Relaxed surfaces of VInCl3 (P63cm)

Miller indices refer to the conventional cell with roughly a = 11.9 Å, c = 6.0 Å. A slab's termination, or an adsorbate's site, needn't be the most stable one. Unless it was free, the lattice is the bulk crystal's, which may come from another functional.

A (11-20) slab with CO added as an adsorbate (1 C, 36 Cl, 12 In, 1 O and 12 V atoms), relaxed in r2SCAN+rVV10 with the first 36 atoms held:
62
Lattice="5.9346 0 0 0 20.5528 0 0 0 24.4739" pbc="T T F"
Cl 3.811 3.426 6.063
Cl 4.504 10.281 6.066
Cl 3.853 17.137 6.063
In 4.149 6.841 6.45
In 4.173 13.68 6.455
In 3.973 20.535 6.484
Cl 0.839 1.693 7.063
Cl 0.838 5.168 7.076
Cl 1.541 8.534 7.082
Cl 1.542 12.019 7.081
Cl 0.88 15.386 7.074
Cl 0.883 18.86 7.063
V 2.313 3.426 7.99
V 5.307 3.426 7.992
V 0.065 10.276 7.995
V 3.008 10.275 7.996
V 2.356 17.125 7.99
V 5.349 17.126 7.992
Cl 3.802 1.732 9.014
Cl 3.802 5.133 8.99
Cl 4.515 8.575 9.001
Cl 4.515 11.976 9.003
Cl 3.846 15.421 8.991
Cl 3.846 18.822 9.013
Cl 0.835 3.412 9.984
In 1.129 6.836 10.011
Cl 1.548 10.278 9.984
In 1.129 13.72 10.005
Cl 0.879 17.14 9.984
In 1.129 20.549 9.979
Cl 4.515 0.001 11.99
In 4.097 3.444 11.969
Cl 3.846 6.863 11.99
In 4.097 10.273 11.995
Cl 3.802 13.688 11.99
In 4.097 17.112 11.963
Cl 1.541 1.702 12.992
Cl 0.882 5.132 12.991
Cl 0.885 8.54 12.976
Cl 0.84 12.007 12.969
Cl 0.836 15.415 13.003
Cl 1.54 18.845 12.97
V 2.386 6.84 13.987
V 5.325 6.841 13.987
V 2.342 13.703 13.988
V 5.281 13.702 13.988
V 0.04 20.541 13.978
V 3.028 20.542 13.975
Cl 4.503 18.78 14.849
Cl 4.507 1.714 14.916
Cl 3.852 5.094 14.897
Cl 3.854 8.572 14.919
Cl 3.807 11.963 14.909
Cl 3.807 15.437 14.912
In 1.184 3.433 15.531
In 0.999 10.283 15.493
In 1.147 17.121 15.573
Cl 0.888 6.832 15.916
Cl 0.844 13.692 15.918
Cl 1.54 20.52 15.912
C 5.117 19.26 18.064
O 4.578 20.243 18.183

A (11-20) slab (36 Cl, 12 In and 12 V atoms), relaxed in HSE06+D4 with the first 36 atoms held:
60
Lattice="5.9346 0 0 0 20.5528 0 0 0 24.4739" pbc="T T F"
Cl 3.811 3.426 6.063
Cl 4.504 10.281 6.066
Cl 3.853 17.137 6.063
In 4.149 6.841 6.45
In 4.173 13.68 6.455
In 3.973 20.535 6.484
Cl 0.839 1.693 7.063
Cl 0.838 5.168 7.076
Cl 1.541 8.534 7.082
Cl 1.542 12.019 7.081
Cl 0.88 15.386 7.074
Cl 0.883 18.86 7.063
V 2.313 3.426 7.99
V 5.307 3.426 7.992
V 0.065 10.276 7.995
V 3.008 10.275 7.996
V 2.356 17.125 7.99
V 5.349 17.126 7.992
Cl 3.802 1.732 9.014
Cl 3.802 5.133 8.99
Cl 4.515 8.575 9.001
Cl 4.515 11.976 9.003
Cl 3.846 15.421 8.991
Cl 3.846 18.822 9.013
Cl 0.835 3.412 9.984
In 1.129 6.836 10.011
Cl 1.548 10.278 9.984
In 1.129 13.72 10.005
Cl 0.879 17.14 9.984
In 1.129 20.549 9.979
Cl 4.515 0.001 11.99
In 4.097 3.444 11.969
Cl 3.846 6.863 11.99
In 4.097 10.273 11.995
Cl 3.802 13.688 11.99
In 4.097 17.112 11.963
Cl 1.519 1.693 12.976
Cl 0.897 5.153 12.99
Cl 0.898 8.542 12.969
Cl 0.856 12.012 12.967
Cl 0.855 15.399 12.993
Cl 1.519 18.858 12.977
V 0.019 0 13.987
V 3.009 0 13.974
V 2.397 6.853 13.99
V 5.337 6.854 13.982
V 2.356 13.699 13.991
V 5.296 13.698 13.982
Cl 4.479 1.732 14.91
Cl 3.869 5.123 14.92
Cl 3.869 8.581 14.924
Cl 3.827 11.97 14.923
Cl 3.829 15.429 14.919
Cl 4.478 18.819 14.907
In 0.928 10.279 15.539
In 1.19 3.431 15.611
In 1.176 17.127 15.619
Cl 1.52 -0.002 15.92
Cl 0.896 6.857 15.922
Cl 0.854 13.692 15.922

A (11-20) slab with CO added as an adsorbate (1 C, 36 Cl, 12 In, 1 O and 12 V atoms), relaxed in HSE06+D4 with the first 36 atoms held:
62
Lattice="5.9346 0 0 0 20.5528 0 0 0 24.4739" pbc="T T F"
Cl 3.811 3.426 6.063
Cl 4.504 10.281 6.066
Cl 3.853 17.137 6.063
In 4.149 6.841 6.45
In 4.173 13.68 6.455
In 3.973 20.535 6.484
Cl 0.839 1.693 7.063
Cl 0.838 5.168 7.076
Cl 1.541 8.534 7.082
Cl 1.542 12.019 7.081
Cl 0.88 15.386 7.074
Cl 0.883 18.86 7.063
V 2.313 3.426 7.99
V 5.307 3.426 7.992
V 0.065 10.276 7.995
V 3.008 10.275 7.996
V 2.356 17.125 7.99
V 5.349 17.126 7.992
Cl 3.802 1.732 9.014
Cl 3.802 5.133 8.99
Cl 4.515 8.575 9.001
Cl 4.515 11.976 9.003
Cl 3.846 15.421 8.991
Cl 3.846 18.822 9.013
Cl 0.835 3.412 9.984
In 1.129 6.836 10.011
Cl 1.548 10.278 9.984
In 1.129 13.72 10.005
Cl 0.879 17.14 9.984
In 1.129 20.549 9.979
Cl 4.515 0.001 11.99
In 4.097 3.444 11.969
Cl 3.846 6.863 11.99
In 4.097 10.273 11.995
Cl 3.802 13.688 11.99
In 4.097 17.112 11.963
Cl 1.518 1.693 12.986
Cl 0.898 5.149 12.989
Cl 0.899 8.538 12.975
Cl 0.856 12.012 12.971
Cl 0.854 15.399 12.994
Cl 1.518 18.858 12.965
V 2.398 6.847 13.992
V 5.339 6.848 13.985
V 2.355 13.701 13.992
V 5.296 13.7 13.985
V 0.02 20.543 13.983
V 3.007 20.544 13.971
Cl 4.478 1.708 14.929
Cl 3.872 5.113 14.917
Cl 3.87 8.572 14.929
Cl 3.826 11.97 14.924
Cl 3.829 15.426 14.925
Cl 4.475 18.795 14.869
In 0.956 10.282 15.543
In 1.187 3.427 15.605
In 1.154 17.117 15.635
Cl 0.899 6.846 15.923
Cl 0.856 13.691 15.925
Cl 1.522 20.527 15.919
C 5.214 18.975 18.122
O 4.623 19.876 18.432
